Relaxed structures: Pnma LaInO3(100) on Fm-3m PbTe(110)

2 cells of LaInO3(100) on 3 of PbTe(110), with [010] along [1-1-2]; the film is strained by −1.5% and −3.1% in the plane and +2.4% along its normal. The learned potential PET-MAD placed the film on the substrate, for up to three pairs of terminations. DFT then relaxed up to 6 Å on each side of the interface, with the rest of the substrate held and the rest of the film rigid, and the same atoms of each slab alone.

The interface (28 In, 28 La, 84 O, 30 Pb and 30 Te atoms), relaxed in r2SCAN+rVV10:
200
Lattice="4.6017 6.5078 0 -9.2034 6.5078 0 0 0 57.6" pbc="T T F"
Te -6.905 6.439 7.272
Te -2.303 6.439 7.272
Te 2.298 6.439 7.272
Pb -2.302 3.416 7.449
Pb 2.299 3.416 7.449
Pb -2.302 9.924 7.449
Pb -4.602 6.506 9.379
Pb 0 6.506 9.379
Pb 4.601 6.506 9.379
Te -0.003 3.228 9.502
Te -4.604 9.736 9.502
Te -0.003 9.736 9.502
Pb -2.301 3.254 11.913
Pb 2.301 3.254 11.913
Te -6.902 6.508 11.913
Te -2.301 6.508 11.913
Te 2.301 6.508 11.913
Pb -2.301 9.762 11.913
Pb 0 0 14.214
Te -4.602 3.254 14.214
Te 0 3.254 14.214
Pb -4.602 6.508 14.214
Pb 0 6.508 14.214
Te -4.602 9.762 14.214
Pb -2.301 3.254 16.514
Pb 2.301 3.254 16.514
Te -6.902 6.508 16.514
Te -2.301 6.508 16.514
Te 2.301 6.508 16.514
Pb -2.301 9.762 16.514
Pb 0 0 18.815
Te -4.602 3.254 18.815
Te 0 3.254 18.815
Pb -4.602 6.508 18.815
Pb 0 6.508 18.815
Te -4.602 9.762 18.815
Pb -2.301 3.254 21.116
Pb 2.301 3.254 21.116
Te -6.902 6.508 21.116
Te -2.301 6.508 21.116
Te 2.301 6.508 21.116
Pb -2.301 9.762 21.116
Pb 0 0 23.417
Te -4.602 3.254 23.417
Te 0 3.254 23.417
Pb -4.602 6.508 23.417
Pb 0 6.508 23.417
Te -4.602 9.762 23.417
Te 2.317 6.527 25.678
Pb -2.366 9.732 25.673
Te -6.887 6.518 25.759
Te -2.248 6.468 25.844
Pb -2.349 3.23 25.857
Pb 2.223 3.29 25.876
Pb -4.588 6.53 27.744
Te -4.584 9.659 27.711
Pb -4.573 12.601 27.855
Te -0.345 9.973 28.053
Te 0.176 3.013 28.317
Pb 0.217 6.63 28.422
O -1.157 5.682 30.131
O 0.925 8.151 30.174
O -3.683 11.837 30.153
O -5.784 8.728 30.384
O 2.002 5.471 30.666
La -3.154 4.207 30.772
La -7.69 7.551 30.86
O -2.64 8.749 30.862
In -2.083 10.723 31.032
In 0.26 4.317 31.08
O -5.747 6.071 31.233
In 2.5 7.425 31.284
In -4.288 7.595 31.255
La -5.388 10.723 31.418
O -1.385 2.949 31.458
La -0.837 7.488 31.632
O -0.35 0.412 32.346
O -4.914 3.56 32.272
O -3.152 6.097 32.317
O 1.367 2.926 32.365
O -0.319 5.241 33.009
O -3.084 11.021 32.99
O 1.465 7.72 33.117
O -4.918 8.366 33.137
La -0.761 2.568 33.827
O 3.232 4.608 33.837
La -5.379 5.773 33.772
O -1.414 7.88 33.978
In -2.022 5.866 34.205
In -6.614 9.132 34.184
In 0.284 9.126 34.214
In -4.312 12.37 34.172
O -7.243 7.123 34.417
O -2.642 3.871 34.465
La 1.361 5.89 34.597
La -3.258 9.206 34.598
O -0.845 0.726 35.405
O 0.924 3.248 35.404
O -5.475 3.996 35.387
O -3.714 6.46 35.402
O -0.87 5.624 36.045
O 0.903 8.118 36.043
O -5.472 8.878 36.045
O -3.698 11.372 36.043
La -3.247 4.296 36.87
O 1.957 5.494 36.949
La -7.848 7.55 36.87
O -2.645 8.748 36.949
In 0.285 4.24 37.24
In -4.317 7.494 37.24
In 2.586 7.494 37.24
In -2.015 10.748 37.24
O -1.387 2.986 37.53
O -5.989 6.24 37.53
La -0.784 7.44 37.605
La -5.385 10.694 37.605
O -0.329 0.356 38.43
O 1.442 2.857 38.431
O -4.931 3.61 38.43
O -3.16 6.111 38.431
O -0.33 5.239 39.087
O 1.44 7.736 39.087
O -4.931 8.493 39.087
O -3.161 10.99 39.087
La -0.782 2.559 39.915
La -5.384 5.812 39.915
O 3.214 4.614 39.988
O -1.388 7.868 39.988
In -2.016 5.867 40.278
In -6.618 9.121 40.278
In 0.286 9.121 40.278
In -4.316 12.375 40.278
O -2.643 3.867 40.57
La 1.355 5.923 40.647
O -7.245 7.121 40.57
La -3.247 9.177 40.647
O -0.865 0.744 41.475
O 0.9 3.241 41.474
O -5.467 3.997 41.475
O -3.701 6.495 41.474
O -0.87 5.624 42.127
O 0.903 8.118 42.125
O -5.472 8.878 42.127
O -3.698 11.372 42.125
La -3.247 4.296 42.952
O 1.957 5.494 43.031
La -7.848 7.55 42.952
O -2.645 8.748 43.031
In 0.285 4.24 43.322
In -4.317 7.494 43.322
In 2.586 7.494 43.322
In -2.015 10.748 43.322
O -1.387 2.986 43.612
O -5.989 6.24 43.612
La -0.784 7.44 43.687
La -5.385 10.694 43.687
O -0.329 0.356 44.512
O 1.442 2.857 44.513
O -4.931 3.61 44.512
O -3.16 6.111 44.513
O -0.33 5.239 45.169
O 1.44 7.736 45.169
O -4.931 8.493 45.169
O -3.161 10.99 45.169
La -0.79 2.56 45.951
La -5.392 5.814 45.951
O 3.227 4.6 46.136
O -1.375 7.854 46.136
In -2.013 5.846 46.376
In -6.614 9.1 46.376
In 0.306 9.123 46.377
In -4.296 12.377 46.377
O -2.63 3.86 46.706
O -7.232 7.114 46.706
La 1.332 5.941 46.771
La -3.27 9.195 46.771
O -0.946 0.726 47.45
O 0.886 3.316 47.451
O -5.548 3.98 47.45
O -3.716 6.57 47.451
O -0.845 5.602 48.239
O 0.925 8.098 48.236
O -5.446 8.856 48.239
O -3.676 11.352 48.236
La -3.217 4.276 49.16
La -7.818 7.53 49.16
In 0.284 4.103 49.33
O 1.756 5.638 49.296
In -4.318 7.356 49.33
In 2.715 7.537 49.33
O -2.846 8.892 49.296
In -1.887 10.791 49.33
La -0.938 7.544 49.735
La -5.54 10.798 49.735
O -1.407 2.992 49.794
O -6.009 6.246 49.794
O 1.768 3.006 50.31
O -2.834 6.26 50.31
O 4.241 6.502 50.308
O -0.36 9.756 50.308

The strained slab of Pnma LaInO3(100) alone (28 In, 28 La and 84 O atoms), relaxed in r2SCAN+rVV10:
140
Lattice="4.6017 6.5078 0 -9.2034 6.5078 0 0 0 33.6" pbc="T T F"
O -1.222 5.468 6.791
O 0.914 8.49 6.79
O -5.824 8.722 6.791
O -3.688 11.744 6.79
O 1.959 5.484 7.276
O -2.643 8.738 7.276
La -3.117 4.193 7.365
La -7.718 7.447 7.365
O -1.162 2.812 7.731
In 0.274 4.368 7.748
O -5.764 6.065 7.731
In 2.45 7.445 7.747
In -4.328 7.622 7.748
In -2.151 10.699 7.747
La -0.829 7.457 7.931
La -5.431 10.71 7.931
O -0.376 0.373 8.856
O 1.397 2.882 8.857
O -4.978 3.627 8.856
O -3.204 6.136 8.857
O -0.33 5.159 9.621
O 1.503 7.751 9.62
O -4.932 8.412 9.621
O -3.099 11.005 9.62
La -0.77 2.532 10.322
La -5.371 5.786 10.322
O 3.188 4.616 10.375
O -1.413 7.87 10.375
In -2.03 5.883 10.705
In -6.631 9.137 10.705
In 0.255 9.112 10.704
In -4.347 12.366 10.704
O -2.662 3.871 10.917
O -7.264 7.125 10.917
La 1.349 5.915 11.126
La -3.253 9.169 11.126
O -0.864 0.734 11.926
O 0.892 3.223 11.925
O -5.466 3.988 11.926
O -3.71 6.477 11.925
O -0.887 5.624 12.562
O 0.886 8.119 12.56
O -5.489 8.878 12.562
O -3.715 11.373 12.56
La -3.264 4.297 13.387
La -7.865 7.551 13.387
O 1.94 5.495 13.467
O -2.662 8.749 13.467
In 0.268 4.241 13.758
In -4.334 7.495 13.758
In 2.569 7.495 13.758
In -2.033 10.748 13.758
O -1.405 2.986 14.048
O -6.006 6.24 14.048
La -0.801 7.441 14.123
La -5.403 10.695 14.123
O -0.346 0.357 14.947
O 1.425 2.858 14.948
O -4.948 3.611 14.947
O -3.177 6.112 14.948
O -0.347 5.239 15.605
O 1.423 7.737 15.604
O -4.949 8.493 15.605
O -3.178 10.991 15.604
La -0.799 2.559 16.432
La -5.401 5.813 16.432
O 3.197 4.614 16.506
O -1.405 7.868 16.506
In -2.033 5.868 16.796
In -6.635 9.122 16.796
In 0.269 9.122 16.795
In -4.333 12.376 16.795
O -2.66 3.868 17.088
O -7.262 7.121 17.088
La 1.337 5.924 17.165
La -3.264 9.178 17.165
O -0.882 0.744 17.993
O 0.883 3.241 17.992
O -5.484 3.998 17.993
O -3.718 6.495 17.992
O -0.887 5.624 18.644
O 0.886 8.119 18.642
O -5.489 8.878 18.644
O -3.715 11.373 18.642
La -3.264 4.297 19.469
O 1.94 5.495 19.549
La -7.865 7.551 19.469
O -2.662 8.749 19.549
In 0.268 4.241 19.84
In -4.334 7.495 19.84
In 2.569 7.495 19.84
In -2.033 10.748 19.84
O -1.405 2.986 20.13
O -6.006 6.24 20.13
La -0.801 7.441 20.205
La -5.403 10.695 20.205
O -0.346 0.357 21.029
O 1.425 2.858 21.03
O -4.948 3.611 21.029
O -3.177 6.112 21.03
O -0.347 5.239 21.686
O 1.423 7.737 21.686
O -4.949 8.493 21.686
O -3.178 10.991 21.686
La -0.807 2.561 22.468
La -5.409 5.815 22.468
O 3.209 4.6 22.653
O -1.392 7.854 22.653
In -2.03 5.847 22.894
In -6.631 9.101 22.894
In 0.288 9.124 22.895
In -4.313 12.377 22.895
O -2.647 3.86 23.224
O -7.249 7.114 23.224
La 1.315 5.941 23.289
La -3.287 9.195 23.289
O -0.963 0.727 23.968
O 0.869 3.317 23.968
O -5.565 3.98 23.968
O -3.733 6.571 23.968
O -0.862 5.603 24.757
O 0.908 8.098 24.754
O -5.464 8.857 24.757
O -3.693 11.352 24.754
La -3.234 4.277 25.677
La -7.835 7.531 25.677
In 0.267 4.103 25.848
O 1.739 5.639 25.814
In -4.335 7.357 25.848
In 2.698 7.538 25.848
O -2.863 8.893 25.814
In -1.904 10.792 25.848
O -1.424 2.993 26.312
O -6.026 6.247 26.312
La -0.955 7.545 26.252
La -5.557 10.799 26.252
O 1.751 3.006 26.828
O -2.851 6.26 26.828
O 4.224 6.502 26.826
O -0.377 9.756 26.826
